Relaxed structures: R-3m B6O(10-11) on R-3c Ga2O3(10-11)

1 cell of B6O(10-11) on 1 of Ga2O3(10-11), with [01-1-1] along [1-210]; the film is strained by +3.8% and −3.9% in the plane and +0.2% along its normal. The learned potential PET-MAD placed the film on the substrate, for up to three pairs of terminations. DFT then relaxed up to 6 Å on each side of the interface, with the rest of the substrate held and the rest of the film rigid, and the same atoms of each slab alone.

The interface (48 B, 18 Ga and 35 O atoms), relaxed in r2SCAN+rVV10:
101
Lattice="4.9855 0 0 -2.4927 4.6996 0 0 0 50.4" pbc="T T F"
O 1.039 4.528 7.29
Ga 2.547 3.928 8.033
O -1.2 2.564 8.142
Ga 2.792 0.969 8.497
O 0.962 0.725 8.781
O 1.707 3.15 9.596
Ga 0.027 2.318 9.695
O 3.581 0.952 10.26
Ga 2.489 4.293 10.844
O -0.738 3.575 11.036
O 0.776 1.322 11.503
Ga 2.5 0.604 11.858
O 1.485 3.942 12.379
Ga 0 2.582 12.753
O 3.249 1.837 13.128
O -0.756 4.328 13.567
Ga 2.493 3.583 13.943
O 0.98 2.238 14.375
Ga 2.493 0.894 14.808
O 4.229 0.149 15.183
O 3.249 2.64 15.622
Ga 0 1.895 15.998
O 1.513 0.55 16.43
Ga 2.493 3.905 16.863
O 0.756 3.159 17.238
O 4.229 0.951 17.677
Ga 2.493 0.206 18.053
O -1.513 3.561 18.485
Ga 0 2.216 18.918
O 1.736 1.471 19.293
O 0.756 3.962 19.732
Ga 2.492 3.22 20.1
O -0.979 1.873 20.547
Ga 2.484 0.536 20.956
O -1.734 4.47 21.339
O 1.709 2.257 21.768
Ga -0.017 1.521 22.21
O 3.49 0.179 22.561
Ga 2.51 3.496 22.986
O -0.828 2.733 23.436
O 0.846 0.538 23.817
Ga 0.036 4.307 24.078
O 1.507 3.233 24.566
Ga 0.915 1.665 25.311
O 2.495 0.562 25.773
O 2.811 3.482 26.869
B 3.223 0.703 26.958
B -0.195 1.566 27.04
B 2.22 4.545 27.543
B 3.361 2.424 27.576
B 0.712 1.109 28.433
B 2.382 1.146 28.492
B -0.087 2.692 28.457
B 0.695 4.261 28.463
B 2.218 4.595 29.335
B 3.36 2.355 29.362
B 3.255 0.651 29.913
B -0.178 1.58 29.879
O 2.835 3.513 30.136
O 0.484 1.955 31.157
B 2.551 0.117 31.365
B -1.494 3.875 31.413
B -0.05 3.106 31.934
B 1.092 0.868 31.951
B 2.6 1.198 32.812
B 3.401 2.769 32.83
B 0.931 4.329 32.807
B 2.575 4.337 32.837
B 1.062 0.863 33.71
B -0.079 3.104 33.693
B 2.505 0.096 34.231
B -1.537 3.85 34.278
O 0.532 2.015 34.485
O 3.143 0.493 35.518
B 2.717 3.354 35.725
B 1.165 2.413 35.774
B 2.609 1.644 36.295
B 1.258 4.105 36.312
B 1.074 1.307 37.191
B -1.396 2.866 37.168
B 0.249 2.875 37.198
B -2.219 4.436 37.172
B 2.58 1.642 38.053
B 1.228 4.101 38.071
B 1.122 2.388 38.639
B 2.671 3.333 38.592
O 3.191 0.553 38.845
O -1.647 3.708 39.858
B 3.86 0.933 40.126
B 0.407 1.863 40.082
B 0.317 0.151 40.636
B -1.041 2.621 40.652
B 1.302 1.371 41.503
B 2.928 1.395 41.528
B 0.484 2.961 41.526
B 1.255 4.504 41.539
B 0.346 0.085 42.411
B -1.088 2.676 42.422
B 3.925 0.975 42.826
B 0.323 1.791 42.826
O -1.615 3.735 43.158

The strained slab of R-3m B6O(10-11) alone (48 B and 8 O atoms), relaxed in r2SCAN+rVV10:
56
Lattice="4.9855 0 0 -2.4927 4.6996 0 0 0 30.24" pbc="T T F"
O 2.756 3.447 6.923
B 3.313 0.699 7.298
B -0.285 1.513 7.289
B 3.294 2.407 7.686
B 2.236 4.505 7.671
B 0.693 1.078 8.568
B 2.345 1.132 8.597
B -0.135 2.673 8.572
B 0.679 4.234 8.585
B 3.312 2.344 9.473
B 2.197 4.558 9.452
B 3.217 0.615 10.027
B -0.213 1.559 9.99
O 2.788 3.479 10.266
O 0.443 1.932 11.274
B 2.511 0.094 11.481
B -1.535 3.852 11.53
B 1.052 0.844 12.068
B -0.09 3.083 12.051
B 2.56 1.175 12.928
B 3.36 2.745 12.947
B 0.891 4.305 12.924
B 2.535 4.314 12.954
B 1.022 0.84 13.827
B -0.119 3.081 13.809
B 2.465 0.072 14.348
B -1.577 3.826 14.395
O 0.491 1.992 14.601
O 3.102 0.469 15.635
B 2.677 3.331 15.842
B 1.124 2.39 15.89
B 2.569 1.621 16.411
B 1.218 4.082 16.428
B 1.034 1.283 17.308
B -1.436 2.843 17.285
B 0.208 2.852 17.315
B -2.26 4.412 17.289
B 2.54 1.619 18.17
B 1.188 4.077 18.187
B 2.631 3.31 18.709
B 1.081 2.364 18.755
O 3.15 0.53 18.962
O -1.687 3.684 19.975
B 3.82 0.91 20.242
B 0.367 1.839 20.199
B 0.277 0.128 20.753
B -1.081 2.598 20.769
B 1.262 1.347 21.62
B 2.888 1.371 21.645
B 0.443 2.938 21.643
B 1.214 4.481 21.656
B 0.305 0.062 22.528
B -1.129 2.653 22.539
B 3.884 0.952 22.943
B 0.282 1.768 22.943
O -1.655 3.712 23.275
